Relaxed structures: amorphous Fe70B20Ta10

A learned potential made each cell by melting and quenching, and DFT then relaxed it at 0 K.

A cell of the glass, with its volume free (20 B, 70 Fe and 10 Ta atoms), relaxed in r2SCAN:
100
Lattice="10.3734 0 0 0 10.3734 0 0 0 10.3734" pbc="T T T"
Fe 4.42 6.166 0.114
B 2.447 6.638 0.138
Fe 0.673 5.636 0.172
Fe 3.981 1.802 0.291
B 7.676 6.529 0.336
Fe 2.749 4.235 0.374
Fe 9.531 7.605 0.529
Fe 7.244 8.689 0.672
B 8.984 10.006 0.699
B 6.202 1.745 0.829
Fe 0.709 9.59 0.833
Fe 1.618 1.811 1.044
Fe 5.272 3.598 0.985
B 1.165 7.426 1.099
Fe 2.989 8.467 1.132
Fe 8.832 4.96 1.19
Fe 5.173 10.089 1.185
Fe 9.693 1.532 1.506
Fe 6.461 5.378 1.738
Fe 7.478 0.547 1.796
Fe 0.751 3.918 1.945
B 4.329 5.133 2.046
Fe 2.516 6.179 2.235
Ta 5.07 7.561 2.28
Fe 7.384 2.837 2.448
Fe 7.809 7.139 2.404
B 0.533 0.284 2.595
Ta 2.909 0.272 2.61
Fe 5.164 1.6 2.6
Fe 3.191 3.293 2.607
B 9.309 3.412 2.711
Fe 9.216 9.178 2.766
Fe 1.146 8.459 2.921
Ta 10.16 6.272 3.1
Fe 6.911 9.352 3.449
Fe 1.123 2.037 3.678
Fe 8.063 4.87 3.738
B 6.416 6.13 3.684
Fe 8.958 1.408 3.756
Ta 5.561 3.857 3.911
Fe 1.687 4.705 4.065
Fe 3.154 8.246 4.065
Fe 4.771 9.993 4.263
Fe 3.805 5.836 4.362
B 1.773 6.768 4.381
Fe 0.534 10.03 4.515
Fe 6.514 1.201 4.581
B 3.331 3.783 4.617
Fe 10.031 3.843 4.729
Fe 4.018 1.949 4.823
Fe 7.98 7.407 4.782
Fe 5.42 7.53 4.77
Fe 0.019 7.782 5.305
Fe 8.547 9.954 5.353
Fe 7.927 2.879 5.502
Fe 6.317 5.524 5.694
Ta 2.566 0.222 5.784
Fe 10.231 1.605 5.846
B 4.162 8.743 5.835
Fe 1.874 2.99 5.87
B 5.628 2.589 5.952
Fe 6.345 9.187 6.112
Fe 8.935 5.569 6.153
Fe 1.118 5.577 6.299
Fe 4.077 4.365 6.438
Fe 2.306 7.758 6.367
Fe 8.561 8.014 7.075
Fe 6.339 0.931 7.217
Ta 0.228 9.706 7.156
Fe 9.843 3.612 7.354
Ta 4.635 6.976 7.442
Ta 6.828 3.824 7.546
B 8.027 9.982 7.483
Fe 4.182 9.613 7.639
Ta 3.954 1.958 7.713
Fe 7.06 6.424 7.733
Fe 8.746 1.508 7.78
Fe 1.222 1.612 7.791
Fe 2.044 3.8 8.086
Fe 0.292 7.217 8.163
B 0.51 5.138 8.418
Fe 6.552 8.899 8.509
Fe 2.517 5.941 8.551
Fe 4.403 4.224 8.916
Fe 8.925 5.462 9.022
Fe 2.481 8.189 8.959
B 5.11 0.3 9.155
Fe 9.066 9.238 9.184
Fe 5.932 2.326 9.256
B 8.025 7.483 9.25
B 0.726 9.201 9.274
B 2.261 2.32 9.507
Fe 2.603 0.107 9.607
Fe 10.24 0.905 9.623
B 6.216 7.12 9.636
Fe 7.357 0.474 9.677
Fe 6.527 5.052 9.745
Fe 0.298 3.369 9.787
Fe 4.718 8.59 9.893
Ta 8.11 2.914 10.275

A cell of the glass, with its volume free (20 B, 70 Fe and 10 Ta atoms), relaxed in r2SCAN:
100
Lattice="10.3736 0 0 0 10.3736 0 0 0 10.3736" pbc="T T T"
Fe 2.621 4.346 0.088
Fe 9.136 7.518 0.056
Fe 6.397 1.629 0.249
Fe 4.815 10.353 0.181
B 1.165 0.379 0.256
Fe 10.285 3.628 0.527
Fe 7.876 3.554 0.747
Fe 5.129 3.696 0.705
Fe 2.766 9.302 0.811
Fe 2.803 1.549 0.866
Fe 7.314 9.587 1.022
B 0.566 1.735 1.092
B 7.277 7.466 1.209
Fe 5.169 8.186 1.302
Fe 9.648 10.109 1.327
Ta 0.81 5.788 1.432
B 7.873 1.098 1.637
Fe 0.808 8.33 1.642
Fe 3.161 6.95 1.733
Fe 8.644 5.715 1.799
B 3.663 0.226 2.213
Ta 6.08 5.672 2.296
Fe 3.683 4.647 2.424
Fe 9.382 2.21 2.531
Fe 8.945 7.978 2.542
Fe 1.259 0.313 2.551
Fe 4.384 2.246 2.582
Fe 5.827 0.219 2.679
Fe 6.792 2.488 2.683
Ta 1.588 3.054 2.722
B 9.928 4.274 2.702
B 1.454 7.205 3.206
Fe 6.641 8.101 3.241
Fe 2.806 8.961 3.25
Fe 8.496 10.341 3.397
Fe 8.07 4.358 3.707
B 7.928 6.413 3.695
Fe 4.39 7.258 3.869
Fe 1.872 5.252 3.969
Fe 2.887 1.114 4.082
Fe 10.02 6.137 4.05
Fe 0.267 8.807 4.1
Fe 5.641 4.023 4.251
Fe 3.482 3.432 4.696
Fe 10.174 3.643 4.699
Fe 6.779 9.939 4.824
Ta 0.177 1.069 4.988
Ta 7.724 2.097 4.977
Fe 5.21 1.831 5.122
B 1.632 2.796 5.144
Fe 2.188 7.368 5.06
B 5.862 8.047 5.203
Ta 4.39 9.784 5.247
Fe 6.52 6.176 5.303
Ta 8.436 8.018 5.312
Fe 4.111 5.604 5.608
Fe 1.895 9.644 5.678
B 10.329 9.202 6.228
Fe 9.154 4.901 6.345
Fe 8.539 0.024 6.376
Fe 1.994 4.531 6.353
Fe 6.857 4.158 6.524
Fe 0.121 6.945 6.495
B 6.383 0.319 6.579
Fe 4.047 7.732 6.705
B 2.192 6.476 6.834
Ta 2.834 1.682 6.853
Fe 4.488 3.779 7.049
Fe 0.456 2.921 7.133
Fe 6.483 8.537 7.09
Fe 8.605 2.203 7.274
B 3.181 9.618 7.285
Fe 0.488 0.364 7.649
Fe 5.997 2.023 7.567
Fe 1.689 8.259 7.727
Fe 5.769 6.197 7.905
Fe 9.121 8.771 7.94
Fe 8.409 6.397 8.117
Fe 4.909 10.271 8.052
B 2.705 3.744 8.283
Fe 3.338 5.87 8.292
Ta 0.724 5.175 8.626
Fe 7.165 0.156 8.701
Fe 8.768 3.989 8.737
B 10.372 7.358 8.67
B 7.459 2.32 9.045
Fe 6.314 3.992 8.96
Fe 2.549 0.05 9.084
B 4.277 4.258 9.148
Fe 4.097 2.207 9.235
Fe 4.162 8.214 9.155
Fe 1.427 2.383 9.352
Fe 6.723 8.17 9.496
Fe 0.395 9.143 9.715
Ta 9.344 1.306 9.761
B 8.639 9.455 9.82
Fe 1.94 7.187 9.914
B 9.204 5.349 10.189
Fe 7.116 5.839 10.221
Fe 4.654 6.017 10.314

A cell of the glass, with its volume free (20 B, 70 Fe and 10 Ta atoms), relaxed in r2SCAN:
100
Lattice="10.36 0 0 0 10.36 0 0 0 10.36" pbc="T T T"
Fe 7.687 0.199 0.107
Fe 8.195 5.329 0.085
B 6.597 7.185 0.189
Fe 1.259 10.033 0.158
Fe 2.257 1.958 0.442
Fe 7.823 2.67 0.57
Ta 5.21 1.77 0.781
Fe 0.424 7.816 0.92
Ta 10.275 3.518 1.025
Ta 2.076 5.652 1.233
Fe 3.005 8.226 1.222
Fe 9.835 0.763 1.369
Fe 5.741 4.308 1.458
Fe 5.029 6.639 1.474
Ta 5.729 9.231 1.518
Fe 8.684 8.862 1.927
Fe 7.506 6.705 2.01
Fe 3.177 0.54 2.298
Fe 9.847 5.952 2.308
Fe 7.29 0.573 2.412
B 6.684 2.521 2.449
Fe 7.932 4.329 2.467
Fe 1.15 9.425 2.469
Ta 3.265 3.404 2.615
B 1.058 4.221 2.859
Fe 1.029 1.866 2.974
Fe 8.79 2.126 3.007
B 6.131 5.593 3.128
B 10.273 7.9 3.202
Fe 3.896 8.812 3.306
Fe 1.861 7.316 3.407
Fe 5.076 1.399 3.507
Fe 4.048 5.934 3.483
B 2.095 5.285 3.688
Fe 6.116 7.536 3.662
Fe 5.803 3.762 3.837
Ta 9.598 10.205 3.997
Fe 9.875 3.765 4.129
B 3.055 1.688 4.2
B 6.911 1.92 4.308
Fe 8.598 7.713 4.314
B 7.852 3.439 4.445
Fe 1.739 10.299 4.506
Fe 7.76 5.549 4.585
Ta 6.579 9.888 4.622
Fe 0.12 5.96 4.704
Fe 1.709 3.551 4.903
B 0.437 1.698 5.039
B 2.62 8.41 4.966
Fe 4.009 10.276 5.182
Fe 4.05 3.441 5.36
Fe 5.412 5.611 5.433
Fe 4.553 7.864 5.39
Fe 8.699 1.837 5.511
Fe 0.534 8.168 5.652
Ta 2.699 6.017 5.871
Fe 6.863 7.515 6.062
Fe 6.683 3.447 6.182
Fe 8.628 9.192 6.162
Fe 2.421 1.449 6.254
Fe 8.929 4.324 6.306
Fe 5.294 1.534 6.482
Fe 0.224 0.153 6.605
B 7.105 5.545 6.681
Fe 0.284 2.591 6.933
Fe 2.47 8.977 6.899
Fe 7.467 0.734 7.131
Fe 5.558 9.224 7.1
Fe 0.711 5.013 7.163
Fe 2.661 3.533 7.347
Ta 9.137 6.737 7.27
B 3.879 0.277 7.363
B 8.402 2.672 7.465
Fe 4.877 4.403 7.644
B 1.244 7.08 7.664
Fe 4.334 7.131 7.706
Fe 7.253 4.453 8.383
Fe 6.804 7.037 8.421
Fe 8.208 9.349 8.437
Fe 1.953 0.638 8.463
Fe 0.179 8.754 8.507
B 3.81 9.297 8.451
Fe 2.618 5.607 8.629
Fe 4.048 2.045 8.697
Fe 6.757 2.183 8.748
Fe 9.453 3.939 8.844
Fe 5.68 0.065 9.076
Ta 9.719 1.282 9.079
Fe 1.381 3.535 9.283
Fe 2.317 8.027 9.3
Fe 0.274 6.106 9.528
B 5.725 3.632 9.69
Fe 5.371 5.64 9.661
Fe 4.856 8.169 9.746
B 6.791 8.745 9.764
Fe 8.642 7.621 10.075
Fe 3.691 4.017 10.249
B 3.638 6.574 10.169
B 9.57 9.513 10.259
Fe 3.597 10.235 10.328

A cell of the glass, with its volume free (20 B, 70 Fe and 10 Ta atoms), relaxed in r2SCAN:
100
Lattice="10.3475 0 0 0 10.3475 0 0 0 10.3475" pbc="T T T"
Fe 3.222 6.823 0.058
Fe 9.434 8.377 0.173
Fe 8.246 0.346 0.299
Fe 5.18 5.538 0.315
Fe 0.296 0.554 0.559
B 6.318 3.691 0.727
B 9.491 6.22 0.681
B 7.43 8.91 0.711
Fe 2.95 1.956 0.798
Fe 7.759 5.087 0.758
Fe 5.757 1.664 0.934
B 0.552 5.027 0.903
Fe 0.598 2.946 0.971
Fe 5.358 8.119 0.989
B 3.217 8.355 1.44
Fe 4.342 3.702 1.601
Ta 8.351 2.565 1.726
B 6.303 6.521 1.739
Ta 1.127 7.16 1.953
Fe 8.192 7.374 2.143
Fe 2.081 10.171 2.074
Fe 2.167 4.376 2.212
Ta 4.642 10.151 2.24
Fe 4.046 6.456 2.4
Fe 7.189 10.077 2.365
B 0.142 1.281 2.464
Fe 9.313 5.094 2.512
Fe 9.789 9.546 2.506
B 1.775 2.16 2.565
Ta 6.266 4.646 2.969
B 3.049 8.379 3.152
Fe 3.776 2.053 3.276
Fe 0.068 3.11 3.383
B 0.751 5.18 3.437
Fe 6.307 1.944 3.499
B 3.854 4.649 3.535
Fe 5.881 7.83 3.474
Fe 9.88 7.149 4.006
Fe 8.799 0.888 4.102
Fe 2.249 6.281 4.131
Fe 1.317 8.922 4.148
Fe 1.24 0.944 4.225
Fe 8.355 3.644 4.304
Fe 7.951 8.667 4.299
Fe 3.481 10.229 4.488
Fe 7.661 6.118 4.69
Ta 2.136 3.454 4.767
Fe 4.892 6.098 4.801
Fe 6.105 10.164 4.803
B 9.767 9.038 5.041
Fe 3.485 7.953 5.238
Fe 4.714 3.791 5.297
Fe 10.28 5.126 5.295
B 6.727 4.198 5.414
Fe 7.32 2.068 5.724
Fe 9.989 2.333 5.699
Fe 4.655 1.559 5.819
Fe 0.935 7.548 5.961
B 2.214 9.36 6.149
Fe 6.372 8.058 6.235
Fe 0.317 0.035 6.367
Fe 2.369 1.25 6.43
Fe 2.723 5.525 6.362
Fe 8.791 7.321 6.448
Fe 8.326 10.02 6.387
Fe 6.093 5.658 6.736
B 4.486 7.004 6.792
Ta 8.479 4.468 7.002
Fe 0.882 3.72 7.136
Ta 4.347 9.503 7.139
Fe 6.309 0.64 7.288
Fe 3.32 3.244 7.362
Fe 5.951 3.16 7.421
Fe 0.458 5.884 7.611
Fe 8.909 2.095 7.791
B 7.206 6.876 7.943
Ta 2.551 7.448 8.062
Fe 4.303 5.273 8.206
Fe 10.337 8.277 8.158
Fe 1.945 9.944 8.22
Fe 7.724 8.848 8.45
Fe 9.68 0.054 8.71
Fe 5.275 7.461 8.743
B 7.581 0.672 8.784
Fe 3.898 1.202 8.81
Ta 1.158 1.991 8.816
Fe 8.923 6.439 8.914
Fe 6.795 5.005 8.966
B 5.925 1.557 9.088
Fe 7.47 2.761 9.553
Fe 4.837 3.302 9.593
Fe 9.649 4.192 9.622
Ta 2.313 4.492 9.682
Fe 0.786 6.507 9.813
Fe 3.738 9.287 9.889
Fe 6.002 9.959 9.851
B 9.468 2.06 9.979
B 2.272 0.36 10.146
Fe 7.147 7.182 10.164
Fe 1.456 8.782 10.286
